Relaxed structures from a DFT study of TiF4 adsorbed on bare TiN(100)

They can include metastable forms and reference structures, such as a clean host or a free molecule. Learned potentials proposed many of the starting structures, and made any amorphous part.

A slab (F4N52Ti53), relaxed in rev-vdW-DF2 with the first 52 atoms held:
109
Lattice="10.7851 0 0 0 10.7851 0 0 0 23.0322" pbc="T T F"
N 0 0 5.007
Ti 2.074 0.415 5.007
N 4.148 0.829 5.007
Ti 6.222 1.245 5.007
N 8.297 1.659 5.007
Ti 10.37 2.074 5.007
N 1.659 2.489 5.007
Ti 3.733 2.904 5.007
N 5.807 3.319 5.007
Ti 7.881 3.733 5.007
N 9.955 4.148 5.007
Ti 1.245 4.563 5.007
N 3.319 4.978 5.007
Ti 5.393 5.393 5.007
N 7.466 5.807 5.007
Ti 9.54 6.222 5.007
N 0.829 6.637 5.007
Ti 2.904 7.052 5.007
N 4.978 7.466 5.007
Ti 7.052 7.881 5.007
N 9.126 8.297 5.007
Ti 0.415 8.711 5.007
N 2.489 9.126 5.007
Ti 4.563 9.54 5.007
N 6.637 9.955 5.007
Ti 8.711 10.37 5.007
Ti 0 0 7.122
N 2.074 0.415 7.122
Ti 4.148 0.829 7.122
N 6.222 1.245 7.122
Ti 8.297 1.659 7.122
N 10.37 2.074 7.122
Ti 1.659 2.489 7.122
N 3.733 2.904 7.122
Ti 5.807 3.319 7.122
N 7.881 3.733 7.122
Ti 9.955 4.148 7.122
N 1.245 4.563 7.122
Ti 3.319 4.978 7.122
N 5.393 5.393 7.122
Ti 7.466 5.807 7.122
N 9.54 6.222 7.122
Ti 0.829 6.637 7.122
N 2.904 7.052 7.122
Ti 4.978 7.466 7.122
N 7.052 7.881 7.122
Ti 9.126 8.297 7.122
N 0.415 8.711 7.122
Ti 2.489 9.126 7.122
N 4.563 9.54 7.122
Ti 6.637 9.955 7.122
N 8.711 10.37 7.122
N 0 0 9.245
Ti 2.068 0.418 9.223
Ti 6.22 1.265 9.232
N 8.294 1.663 9.249
Ti 10.367 2.068 9.223
N 1.663 2.491 9.249
Ti 3.745 2.927 9.231
Ti 7.858 3.745 9.231
Ti 1.265 4.565 9.233
Ti 9.52 6.22 9.232
Ti 2.927 7.039 9.231
Ti 7.04 7.858 9.232
N 9.122 8.294 9.249
Ti 0.418 8.717 9.223
N 2.491 9.122 9.249
Ti 4.565 9.52 9.233
Ti 8.717 10.366 9.223
N 4.148 0.829 9.251
N 5.805 3.317 9.263
N 9.956 4.148 9.251
N 3.317 4.98 9.263
N 7.468 5.805 9.263
N 0.829 6.637 9.251
N 4.98 7.469 9.263
N 6.637 9.955 9.251
Ti 5.391 5.393 9.352
Ti 0 0 11.24
Ti 4.138 0.811 11.236
Ti 8.311 1.659 11.237
Ti 1.658 2.475 11.237
Ti 9.972 4.139 11.236
Ti 0.812 6.646 11.237
Ti 9.126 8.31 11.237
Ti 2.474 9.126 11.237
Ti 6.646 9.974 11.236
Ti 5.819 3.227 11.35
N 2.068 0.414 11.386
N 6.23 1.224 11.382
N 10.371 2.067 11.386
N 3.719 2.883 11.352
N 7.902 3.719 11.353
N 1.224 4.555 11.382
Ti 3.229 4.968 11.351
N 5.393 5.393 11.393
Ti 7.557 5.817 11.351
N 9.561 6.23 11.382
N 2.883 7.066 11.352
Ti 4.968 7.558 11.351
N 7.066 7.902 11.352
N 0.414 8.718 11.386
N 4.555 9.562 11.382
N 8.719 10.371 11.386
Ti 5.391 5.393 13.277
F 5.771 3.495 13.466
F 3.493 5.017 13.464
F 7.29 5.77 13.465
F 5.015 7.291 13.465

A slab (F4N52Ti53), relaxed in vdW-DF2 with the first 52 atoms held:
109
Lattice="11.0371 0 0 0 11.0371 0 0 0 23.5704" pbc="T T F"
N 0 0 5.124
Ti 2.122 0.424 5.124
N 4.245 0.849 5.124
Ti 6.367 1.274 5.124
N 8.491 1.698 5.124
Ti 10.613 2.122 5.124
N 1.698 2.547 5.124
Ti 3.821 2.972 5.124
N 5.943 3.396 5.124
Ti 8.065 3.821 5.124
N 10.188 4.245 5.124
Ti 1.274 4.67 5.124
N 3.396 5.094 5.124
Ti 5.519 5.519 5.124
N 7.641 5.943 5.124
Ti 9.763 6.367 5.124
N 0.849 6.792 5.124
Ti 2.972 7.217 5.124
N 5.094 7.641 5.124
Ti 7.217 8.065 5.124
N 9.339 8.491 5.124
Ti 0.424 8.915 5.124
N 2.547 9.339 5.124
Ti 4.67 9.763 5.124
N 6.792 10.188 5.124
Ti 8.915 10.613 5.124
Ti 0 0 7.288
N 2.122 0.424 7.288
Ti 4.245 0.849 7.288
N 6.367 1.274 7.288
Ti 8.491 1.698 7.288
N 10.613 2.122 7.288
Ti 1.698 2.547 7.288
N 3.821 2.972 7.288
Ti 5.943 3.396 7.288
N 8.065 3.821 7.288
Ti 10.188 4.245 7.288
N 1.274 4.67 7.288
Ti 3.396 5.094 7.288
N 5.519 5.519 7.288
Ti 7.641 5.943 7.288
N 9.763 6.367 7.288
Ti 0.849 6.792 7.288
N 2.972 7.217 7.288
Ti 5.094 7.641 7.288
N 7.217 8.065 7.288
Ti 9.339 8.491 7.288
N 0.424 8.915 7.288
Ti 2.547 9.339 7.288
N 4.67 9.763 7.288
Ti 6.792 10.188 7.288
N 8.915 10.613 7.288
Ti 2.113 0.428 9.434
Ti 6.366 1.301 9.447
Ti 10.609 2.113 9.434
Ti 1.301 4.672 9.448
Ti 9.736 6.366 9.447
Ti 0.428 8.924 9.434
Ti 4.672 9.736 9.448
Ti 8.924 10.608 9.434
N 0 0 9.467
N 4.245 0.847 9.476
N 8.488 1.703 9.473
N 1.703 2.55 9.473
Ti 3.839 3.006 9.457
N 5.94 3.395 9.494
Ti 8.031 3.839 9.457
N 10.19 4.245 9.476
N 3.395 5.097 9.494
N 7.641 5.94 9.494
N 0.847 6.793 9.476
Ti 3.006 7.197 9.457
N 5.097 7.643 9.494
Ti 7.198 8.031 9.458
N 9.335 8.488 9.473
N 2.55 9.335 9.473
N 6.793 10.189 9.476
Ti 5.518 5.519 9.607
Ti 0 0 11.508
Ti 4.226 0.814 11.501
Ti 8.517 1.704 11.503
Ti 1.702 2.521 11.503
Ti 10.222 4.227 11.501
Ti 0.815 6.81 11.502
Ti 9.334 8.516 11.503
Ti 2.52 9.334 11.503
Ti 6.81 10.224 11.501
N 2.113 0.422 11.639
N 6.378 1.251 11.643
N 10.615 2.112 11.639
N 3.804 2.946 11.607
Ti 5.948 3.263 11.636
N 8.092 3.804 11.608
N 1.251 4.66 11.643
Ti 3.265 5.091 11.637
Ti 7.773 5.946 11.637
N 9.787 6.378 11.643
N 2.946 7.233 11.607
Ti 5.091 7.774 11.637
N 7.233 8.092 11.607
N 0.422 8.924 11.639
N 4.66 9.787 11.643
N 8.925 10.615 11.639
N 5.519 5.519 11.688
Ti 5.518 5.519 13.591
F 5.898 3.583 13.774
F 3.581 5.142 13.772
F 7.454 5.897 13.773
F 5.14 7.455 13.773
